Relaxed structures from a DFT study of interstitial O in InP (F-43m)

They can include metastable forms, forms that only their symmetry keeps from distorting, and reference structures, such as a clean host or a free molecule. Many lattices were held, and may come from another functional. Learned potentials proposed many of the starting structures, and made any amorphous part.

A supercell with the defect (108 In, 1 O and 108 P atoms), relaxed in r2SCAN:
217
Lattice="0 0 17.7201 0 17.7203 0 -17.7203 0 0" pbc="T T T"
In -2.912 2.903 0.021
In -2.948 8.861 0.006
In -11.805 11.806 0.001
In -5.924 11.793 0.017
In -0.005 11.826 0.004
In -2.996 14.725 0.016
In -14.747 14.769 0.025
In -8.85 14.767 0.006
In -5.893 17.713 0.009
O -1.027 17.418 1.139
P -16.101 1.589 1.445
P -4.409 1.44 1.5
P -10.322 1.481 1.476
P -7.372 4.426 1.479
P -1.463 4.427 1.464
P -13.228 4.496 1.488
P -16.244 7.386 1.472
P -10.31 7.401 1.486
P -4.424 7.377 1.478
P -13.287 10.333 1.476
P -7.392 10.323 1.497
P -1.481 10.346 1.481
P -16.243 13.294 1.483
P -10.329 13.284 1.477
P -4.465 13.261 1.511
P -13.258 16.25 1.468
P -7.379 16.241 1.486
P -1.715 16.119 1.731
In -14.751 -0.001 2.922
In -5.894 2.937 2.942
In -0.018 2.9 2.907
In -11.801 2.955 2.95
In -2.949 5.891 2.948
In -0.007 8.86 2.948
In -14.765 11.811 2.948
In -14.79 5.895 2.956
In -8.852 5.897 2.953
In -11.827 8.844 2.955
In -5.912 8.837 2.961
In -8.885 11.789 2.968
In -2.975 11.787 2.978
In -5.954 14.734 2.982
In -0.022 14.704 3.007
In -11.799 14.761 2.956
In -8.856 17.718 2.963
In -3.146 17.65 3.143
P -1.501 1.441 4.405
P -13.289 1.478 4.417
P -7.389 1.486 4.436
P -16.27 4.394 4.404
P -10.34 4.438 4.432
P -4.426 4.417 4.425
P -13.312 7.376 4.427
P -7.389 7.371 4.441
P -1.478 7.376 4.424
P -16.254 10.342 4.425
P -10.362 10.319 4.442
P -13.294 13.294 4.425
P -10.335 16.243 4.437
P -16.249 16.254 4.397
P -4.449 10.312 4.45
P -1.512 13.248 4.48
P -7.421 13.257 4.458
P -4.588 16.175 4.588
In -11.815 0.011 5.902
In -14.775 2.95 5.889
In -2.94 2.938 5.892
In -8.866 2.967 5.907
In -17.718 5.89 5.886
In -11.827 5.912 5.9
In -5.905 5.89 5.904
In -8.873 8.848 5.913
In -2.959 8.838 5.913
In -14.78 8.865 5.896
In -11.834 11.81 5.91
In -5.928 11.79 5.928
In -0.014 11.788 5.933
In -14.777 14.787 5.883
In -8.885 14.754 5.927
In -0.012 17.712 5.888
In -5.998 0.018 5.998
In -2.983 14.734 5.955
P -16.252 1.47 7.365
P -10.337 1.481 7.382
P -4.436 1.488 7.388
P -13.299 4.427 7.368
P -7.388 4.434 7.388
P -1.478 4.426 7.372
P -16.248 7.375 7.365
P -10.352 7.38 7.389
P -4.442 7.372 7.387
P -13.308 10.336 7.383
P -7.404 10.318 7.404
P -1.493 10.316 7.398
P -16.249 13.302 7.364
P -10.361 13.277 7.398
P -4.458 13.256 7.422
P -13.293 16.247 7.371
P -7.441 16.224 7.441
P -1.486 16.241 7.378
In -14.768 0.004 8.843
In -17.717 2.955 8.844
In -11.813 2.965 8.846
In -14.764 5.913 8.844
In -2.954 5.898 8.85
In -17.713 8.853 8.848
In -14.776 11.832 8.846
In -0.007 14.766 8.85
In -8.895 0.004 8.893
In -2.964 -0.001 8.854
In -5.907 2.968 8.866
In -8.863 5.914 8.863
In -5.914 8.848 8.873
In -11.823 8.87 8.859
In -8.876 11.808 8.875
In -2.967 11.786 8.883
In -11.832 14.77 8.861
In -5.928 14.753 8.885
P -13.285 1.482 10.318
P -7.384 1.482 10.334
P -1.477 1.48 10.322
P -16.241 4.438 10.32
P -10.335 4.432 10.334
P -4.432 4.44 10.34
P -13.293 7.387 10.331
P -1.486 7.396 10.314
P -16.243 10.342 10.319
P -13.301 13.292 10.338
P -1.477 13.282 10.328
P -16.244 16.246 10.322
P -4.437 16.243 10.335
P -7.389 7.379 10.353
P -10.35 10.336 10.35
P -4.443 10.318 10.362
P -7.4 13.277 10.361
P -10.355 16.233 10.352
In -17.705 0.018 11.794
In -11.807 0.019 11.806
In -5.905 0.011 11.81
In -14.749 2.971 11.789
In -8.846 2.967 11.812
In -2.949 2.957 11.8
In -17.71 5.943 11.776
In -11.806 5.919 11.805
In -5.9 5.913 11.828
In -2.955 8.843 11.827
In -14.758 8.883 11.801
In -8.858 8.87 11.823
In -11.817 11.829 11.819
In -5.911 11.81 11.833
In -0.001 11.805 11.803
In -14.78 14.77 11.809
In -8.865 14.77 11.832
In -2.956 14.761 11.797
P -1.488 4.489 13.235
P -16.221 1.492 13.268
P -10.317 1.482 13.282
P -4.421 1.48 13.284
P -13.279 4.443 13.28
P -7.369 4.428 13.3
P -16.237 7.406 13.272
P -10.332 7.388 13.292
P -4.427 7.378 13.314
P -7.383 10.336 13.31
P -1.477 10.334 13.286
P -13.292 10.352 13.293
P -16.249 13.286 13.287
P -10.338 13.292 13.305
P -4.425 13.294 13.292
P -13.264 16.233 13.265
P -7.373 16.247 13.29
P -1.467 16.248 13.255
In -14.717 0.006 14.717
In -17.695 3.047 14.668
In -11.787 2.97 14.747
In -14.747 5.942 14.746
In -0.021 14.767 14.742
In -2.929 17.716 14.74
In -8.845 0.004 14.766
In -5.891 2.949 14.775
In -8.846 5.915 14.763
In -2.956 5.895 14.791
In -11.8 8.883 14.76
In -5.896 8.867 14.783
In 0.002 8.863 14.763
In -14.776 11.817 14.776
In -8.844 11.833 14.779
In -2.946 11.814 14.764
In -11.812 14.768 14.783
In -5.885 14.786 14.773
P -1.456 1.574 16.112
P -13.266 1.493 16.217
P -7.369 1.471 16.25
P -10.32 4.44 16.241
P -16.216 4.458 16.214
P -13.272 7.405 16.236
P -7.366 7.376 16.249
P -1.472 7.386 16.244
P -10.318 10.343 16.245
P -1.48 13.298 16.242
P -16.182 16.21 16.181
P -10.323 16.246 16.243
P -4.403 16.258 16.242
P -4.406 4.395 16.27
P -16.251 10.339 16.25
P -4.423 10.346 16.254
P -13.291 13.287 16.253
P -7.361 13.303 16.251
In -17.397 0.327 17.4
In -11.796 0.019 17.705
In -8.846 2.957 17.716
In -14.657 3.059 17.689
In -17.705 5.906 17.705
In -5.888 5.891 17.718
In -11.77 5.95 17.71
In -14.763 8.863 17.717
In -8.842 8.86 17.716
